Relaxed surfaces of Ni3Cu (Pm-3m)

Miller indices refer to the conventional cell with roughly a = 3.5 Å. A slab's termination, or an adsorbate's site, needn't be the most stable one. Unless it was free, the lattice is the bulk crystal's, which may come from another functional.

A (111) slab with H2O added as an adsorbate (Cu15H2Ni45O, net moment 27.7 μB), relaxed in r2SCAN with the first 36 atoms held:
63
Lattice="7.4186 4.2831 0 0 8.5663 0 0 0 22.2164" pbc="T T F"
Cu 0 0 5.771
Cu 2.473 4.283 5.771
Cu 4.946 8.566 5.771
Ni 1.241 2.139 5.856
Ni 3.704 2.139 5.856
Ni 0 4.289 5.856
Ni 4.946 4.289 5.856
Ni 1.231 6.422 5.856
Ni 3.714 6.422 5.856
Ni 6.177 6.422 5.856
Ni 2.473 8.572 5.856
Ni 6.187 10.705 5.856
Ni 1.231 0.711 7.827
Ni 2.473 2.861 7.827
Ni 1.242 4.994 7.827
Ni 3.704 4.994 7.827
Ni 6.187 4.994 7.827
Ni 0 7.144 7.827
Ni 4.946 7.144 7.827
Ni 3.714 9.277 7.827
Ni 6.177 9.277 7.827
Cu 0 2.855 7.858
Cu 4.946 2.855 7.858
Cu 2.473 7.139 7.858
Ni 0 1.428 9.858
Cu 2.473 1.428 9.858
Ni 1.236 3.569 9.858
Ni 3.709 3.569 9.858
Ni 6.182 3.569 9.858
Cu 0 5.711 9.858
Ni 2.473 5.711 9.858
Cu 4.946 5.711 9.858
Ni 1.236 7.852 9.858
Ni 3.709 7.852 9.858
Ni 6.182 7.852 9.858
Ni 4.946 9.994 9.858
Cu 0.016 0.009 11.881
Ni 1.238 2.135 11.905
Ni 3.714 2.144 11.889
Ni 0 4.281 11.881
Cu 2.471 4.284 11.851
Ni 4.948 4.275 11.883
Ni 1.244 6.431 11.88
Ni 3.706 6.427 11.884
Ni 6.191 6.428 11.879
Ni 2.468 8.571 11.909
Cu 4.944 8.565 11.853
Ni 6.175 10.714 11.881
Ni 2.481 2.863 13.848
Ni 6.15 5.002 13.841
Ni 7.406 11.388 13.837
Cu 4.947 2.856 13.948
Ni 1.23 4.994 13.853
Ni 3.709 4.993 13.855
Cu 2.475 7.122 13.927
Ni 4.943 7.133 13.853
Cu 7.407 7.15 13.919
Ni 3.719 9.286 13.852
Ni 6.18 9.281 13.856
Ni 1.234 9.276 14.005
O 1.122 0.682 16.118
H 0.67 1.509 16.339
H 0.49 8.546 16.33

A (111) slab with H2O added as an adsorbate (Cu15H2Ni45O, net moment 27.7 μB), relaxed in r2SCAN with the first 36 atoms held:
63
Lattice="7.4186 4.2831 0 0 8.5663 0 0 0 22.2164" pbc="T T F"
Cu 0 0 5.771
Cu 2.473 4.283 5.771
Cu 4.946 8.566 5.771
Ni 1.241 2.139 5.856
Ni 3.704 2.139 5.856
Ni 0 4.289 5.856
Ni 4.946 4.289 5.856
Ni 1.231 6.422 5.856
Ni 3.714 6.422 5.856
Ni 6.177 6.422 5.856
Ni 2.473 8.572 5.856
Ni 6.187 10.705 5.856
Ni 1.231 0.711 7.827
Ni 2.473 2.861 7.827
Ni 1.242 4.994 7.827
Ni 3.704 4.994 7.827
Ni 6.187 4.994 7.827
Ni 0 7.144 7.827
Ni 4.946 7.144 7.827
Ni 3.714 9.277 7.827
Ni 6.177 9.277 7.827
Cu 0 2.855 7.858
Cu 4.946 2.855 7.858
Cu 2.473 7.139 7.858
Ni 0 1.428 9.858
Cu 2.473 1.428 9.858
Ni 1.236 3.569 9.858
Ni 3.709 3.569 9.858
Ni 6.182 3.569 9.858
Cu 0 5.711 9.858
Ni 2.473 5.711 9.858
Cu 4.946 5.711 9.858
Ni 1.236 7.852 9.858
Ni 3.709 7.852 9.858
Ni 6.182 7.852 9.858
Ni 4.946 9.994 9.858
Cu 2.473 4.283 11.849
Cu 0 -0.001 11.854
Ni 1.23 2.143 11.884
Ni 3.723 2.149 11.904
Ni 0 4.279 11.888
Ni 4.946 4.268 11.904
Ni 1.24 6.427 11.888
Ni 3.705 6.429 11.884
Ni 6.186 6.429 11.885
Ni 2.471 8.561 11.885
Cu 4.946 8.567 11.854
Ni 6.168 10.716 11.908
Ni 2.457 2.855 13.84
Ni 3.702 5.01 13.84
Ni 6.189 5.011 13.844
Ni 3.701 9.268 13.845
Ni 1.243 0.718 13.856
Cu 0.001 2.854 13.949
Ni 1.234 4.999 13.854
Ni 0.016 7.137 13.852
Cu 2.474 7.139 13.949
Ni 4.946 7.13 13.856
Ni 6.192 9.268 13.852
Cu 4.948 11.421 14.025
O 4.828 2.927 16.317
H 3.943 2.573 16.477
H 4.749 3.876 16.48

A (111) slab with NH3 added as an adsorbate (Cu15H3NNi45, net moment 27.7 μB), relaxed in r2SCAN with the first 36 atoms held:
64
Lattice="7.4186 4.2831 0 0 8.5663 0 0 0 22.2164" pbc="T T F"
Cu 0 0 5.771
Cu 2.473 4.283 5.771
Cu 4.946 8.566 5.771
Ni 1.241 2.139 5.856
Ni 3.704 2.139 5.856
Ni 0 4.289 5.856
Ni 4.946 4.289 5.856
Ni 1.231 6.422 5.856
Ni 3.714 6.422 5.856
Ni 6.177 6.422 5.856
Ni 2.473 8.572 5.856
Ni 6.187 10.705 5.856
Ni 1.231 0.711 7.827
Ni 2.473 2.861 7.827
Ni 1.242 4.994 7.827
Ni 3.704 4.994 7.827
Ni 6.187 4.994 7.827
Ni 0 7.144 7.827
Ni 4.946 7.144 7.827
Ni 3.714 9.277 7.827
Ni 6.177 9.277 7.827
Cu 0 2.855 7.858
Cu 4.946 2.855 7.858
Cu 2.473 7.139 7.858
Ni 0 1.428 9.858
Cu 2.473 1.428 9.858
Ni 1.236 3.569 9.858
Ni 3.709 3.569 9.858
Ni 6.182 3.569 9.858
Cu 0 5.711 9.858
Ni 2.473 5.711 9.858
Cu 4.946 5.711 9.858
Ni 1.236 7.852 9.858
Ni 3.709 7.852 9.858
Ni 6.182 7.852 9.858
Ni 4.946 9.994 9.858
Ni 1.246 2.144 11.907
Ni 3.7 2.144 11.908
Ni 0.002 4.273 11.879
Cu 2.473 4.259 11.888
Ni 4.943 4.272 11.879
Cu 7.417 4.285 11.851
Ni 1.246 6.425 11.884
Ni 3.7 6.426 11.884
Ni 6.184 6.426 11.882
Ni 2.473 8.561 11.885
Cu 4.947 8.568 11.85
Ni 6.18 10.709 11.883
Ni 1.213 5.028 13.841
Ni 3.733 5.028 13.839
Ni 1.235 9.268 13.844
Ni 3.711 9.268 13.842
Ni 6.182 5.006 13.851
Ni 0.003 7.144 13.856
Ni 4.943 7.144 13.856
Cu 7.402 7.146 13.918
Ni 6.181 9.288 13.851
Cu 4.961 11.429 13.92
Cu 2.473 7.142 13.951
Ni 2.472 2.868 14.051
N 2.47 2.917 16.071
H 3.198 2.31 16.433
H 1.576 2.594 16.429
H 2.634 3.855 16.423
